Relaxed structures from a DFT study of atomic F adsorbed on Al-terminated Al3Ti(110)

They can include metastable forms and reference structures, such as a clean host or a free molecule. Learned potentials proposed many of the starting structures, and made any amorphous part.

A slab (Al66FTi18), relaxed in rev-vdW-DF2 with the first 48 atoms held:
85
Lattice="10.842 0 0 -2.7105 12.9145 0 0 0 22.5" pbc="T T F"
Al 1.355 2.152 6
Al 4.066 2.152 6
Al 6.776 2.152 6
Al 9.487 2.152 6
Al -1.355 6.457 6
Al 1.355 6.457 6
Al 4.066 6.457 6
Al 6.776 6.457 6
Al -1.355 10.762 6
Al 1.355 10.762 6
Al 4.066 10.762 6
Al 6.776 10.762 6
Al 0 0 7.355
Ti 2.711 0 7.355
Al 5.421 0 7.355
Ti 8.132 0 7.355
Ti 0 4.305 7.355
Al 2.71 4.305 7.355
Ti 5.421 4.305 7.355
Al 8.132 4.305 7.355
Al 0 8.61 7.355
Ti 2.711 8.61 7.355
Al 5.421 8.61 7.355
Ti 8.131 8.61 7.355
Al 1.355 2.152 8.71
Al 4.066 2.152 8.71
Al 6.776 2.152 8.71
Al 9.487 2.152 8.71
Al -1.355 6.457 8.71
Al 1.355 6.457 8.71
Al 4.066 6.457 8.71
Al 6.776 6.457 8.71
Al -1.355 10.762 8.71
Al 1.355 10.762 8.71
Al 4.066 10.762 8.71
Al 6.776 10.762 8.71
Ti 0 0 10.066
Al 2.711 0 10.066
Ti 5.421 0 10.066
Al 8.132 0 10.066
Al 0 4.305 10.066
Ti 2.71 4.305 10.066
Al 5.421 4.305 10.066
Ti 8.132 4.305 10.066
Ti 0 8.61 10.066
Al 2.711 8.61 10.066
Ti 5.421 8.61 10.066
Al 8.131 8.61 10.066
Al 1.358 2.154 11.411
Al 4.063 2.154 11.411
Al 6.776 2.153 11.404
Al 9.487 2.152 11.405
Al -1.356 6.457 11.407
Al 1.355 6.457 11.407
Al 4.063 6.453 11.404
Al 6.779 6.454 11.405
Al -1.363 10.761 11.42
Al 1.363 10.761 11.419
Al 4.079 10.754 11.417
Al 6.762 10.753 11.416
Ti 8.131 0.031 12.73
Ti 2.71 0.001 12.785
Ti 0.001 4.303 12.782
Ti 5.42 4.318 12.79
Ti 2.705 8.597 12.773
Ti 8.136 8.598 12.772
Al 5.42 8.586 12.867
Al 5.43 0 12.995
Al 10.832 0.001 12.993
Al 2.709 4.3 12.963
Al 8.132 4.306 12.963
Al 0 8.599 12.964
Al 1.358 2.151 14.065
Al 4.064 2.151 14.067
Al 6.777 2.156 14.059
Al 9.484 2.155 14.059
Al -1.354 6.455 14.059
Al 1.355 6.453 14.059
Al 4.06 6.463 14.062
Al 6.78 6.465 14.064
Al -1.343 10.747 14.075
Al 1.341 10.748 14.075
Al 4.018 10.716 14.097
Al 6.823 10.715 14.094
F 5.423 10.688 15.371

A slab (Al66FTi18), relaxed in rev-vdW-DF2 with the first 48 atoms held:
85
Lattice="10.842 0 0 -2.7105 12.9145 0 0 0 22.5" pbc="T T F"
Al 1.355 2.152 6
Al 4.066 2.152 6
Al 6.776 2.152 6
Al 9.487 2.152 6
Al -1.355 6.457 6
Al 1.355 6.457 6
Al 4.066 6.457 6
Al 6.776 6.457 6
Al -1.355 10.762 6
Al 1.355 10.762 6
Al 4.066 10.762 6
Al 6.776 10.762 6
Al 0 0 7.355
Ti 2.711 0 7.355
Al 5.421 0 7.355
Ti 8.132 0 7.355
Ti 0 4.305 7.355
Al 2.71 4.305 7.355
Ti 5.421 4.305 7.355
Al 8.132 4.305 7.355
Al 0 8.61 7.355
Ti 2.711 8.61 7.355
Al 5.421 8.61 7.355
Ti 8.131 8.61 7.355
Al 1.355 2.152 8.71
Al 4.066 2.152 8.71
Al 6.776 2.152 8.71
Al 9.487 2.152 8.71
Al -1.355 6.457 8.71
Al 1.355 6.457 8.71
Al 4.066 6.457 8.71
Al 6.776 6.457 8.71
Al -1.355 10.762 8.71
Al 1.355 10.762 8.71
Al 4.066 10.762 8.71
Al 6.776 10.762 8.71
Ti 0 0 10.066
Al 2.711 0 10.066
Ti 5.421 0 10.066
Al 8.132 0 10.066
Al 0 4.305 10.066
Ti 2.71 4.305 10.066
Al 5.421 4.305 10.066
Ti 8.132 4.305 10.066
Ti 0 8.61 10.066
Al 2.711 8.61 10.066
Ti 5.421 8.61 10.066
Al 8.131 8.61 10.066
Al 1.348 2.149 11.408
Al 4.062 2.152 11.409
Al 6.771 2.154 11.409
Al 9.482 2.155 11.408
Al -1.353 6.457 11.378
Al 1.355 6.457 11.405
Al 4.063 6.457 11.378
Al -1.352 10.762 11.409
Al 1.362 10.765 11.409
Al 4.07 10.76 11.408
Al 6.781 10.76 11.409
Al 6.776 6.457 11.458
Ti 2.711 0 12.784
Ti 8.132 0 12.789
Ti -0.003 4.305 12.77
Ti 5.404 4.309 12.766
Ti 2.714 8.609 12.77
Ti 8.149 8.605 12.767
Al 5.421 0.004 12.97
Al 2.699 4.289 12.956
Al 8.118 4.343 12.978
Al 0.012 8.625 12.957
Al 5.435 8.571 12.979
Al -2.71 12.911 12.97
Al 4.037 6.435 14.014
Al -1.325 6.479 14.014
Al 1.353 2.153 14.064
Al 4.067 2.159 14.063
Al 6.769 2.175 14.065
Al 9.485 2.155 14.06
Al 1.356 6.457 14.053
Al 6.785 10.74 14.065
Al -1.355 10.755 14.064
Al 1.359 10.762 14.064
Al 4.068 10.759 14.06
Al 6.777 6.457 14.326
F 6.774 6.459 16.023

A slab (Al66FTi18), relaxed in rev-vdW-DF2 with the first 48 atoms held:
85
Lattice="10.842 0 0 -2.7105 12.9145 0 0 0 22.5" pbc="T T F"
Al 1.355 2.152 6
Al 4.066 2.152 6
Al 6.776 2.152 6
Al 9.487 2.152 6
Al -1.355 6.457 6
Al 1.355 6.457 6
Al 4.066 6.457 6
Al 6.776 6.457 6
Al -1.355 10.762 6
Al 1.355 10.762 6
Al 4.066 10.762 6
Al 6.776 10.762 6
Al 0 0 7.355
Ti 2.711 0 7.355
Al 5.421 0 7.355
Ti 8.132 0 7.355
Ti 0 4.305 7.355
Al 2.71 4.305 7.355
Ti 5.421 4.305 7.355
Al 8.132 4.305 7.355
Al 0 8.61 7.355
Ti 2.711 8.61 7.355
Al 5.421 8.61 7.355
Ti 8.131 8.61 7.355
Al 1.355 2.152 8.71
Al 4.066 2.152 8.71
Al 6.776 2.152 8.71
Al 9.487 2.152 8.71
Al -1.355 6.457 8.71
Al 1.355 6.457 8.71
Al 4.066 6.457 8.71
Al 6.776 6.457 8.71
Al -1.355 10.762 8.71
Al 1.355 10.762 8.71
Al 4.066 10.762 8.71
Al 6.776 10.762 8.71
Ti 0 0 10.066
Al 2.711 0 10.066
Ti 5.421 0 10.066
Al 8.132 0 10.066
Al 0 4.305 10.066
Ti 2.71 4.305 10.066
Al 5.421 4.305 10.066
Ti 8.132 4.305 10.066
Ti 0 8.61 10.066
Al 2.711 8.61 10.066
Ti 5.421 8.61 10.066
Al 8.131 8.61 10.066
Al 4.071 2.149 11.409
Al 1.357 2.152 11.409
Al 6.78 2.157 11.407
Al 9.491 2.154 11.41
Al 1.357 6.456 11.378
Al 4.065 6.458 11.404
Al 6.773 6.457 11.378
Al -1.36 10.76 11.41
Al 1.351 10.759 11.407
Al 4.06 10.764 11.409
Al 6.773 10.764 11.409
Al -1.356 6.458 11.459
Ti 8.129 0.009 12.787
Ti 0.016 4.31 12.766
Ti 5.423 4.305 12.771
Ti 2.705 8.61 12.77
Ti 8.111 8.605 12.765
Ti -0.001 12.906 12.787
Al 5.419 0 12.967
Al 10.84 0 12.973
Al 2.721 4.289 12.956
Al 8.144 4.344 12.978
Al -0.017 8.572 12.978
Al 5.406 8.626 12.956
Al 1.382 6.436 14.014
Al 6.744 6.481 14.015
Al 1.354 2.157 14.062
Al 4.066 2.152 14.066
Al 6.776 2.158 14.057
Al 9.495 2.177 14.065
Al 4.063 6.457 14.053
Al -1.369 10.739 14.066
Al 1.35 10.756 14.057
Al 4.061 10.763 14.066
Al 6.772 10.758 14.063
Al 9.484 6.46 14.322
F -1.356 6.462 16.02
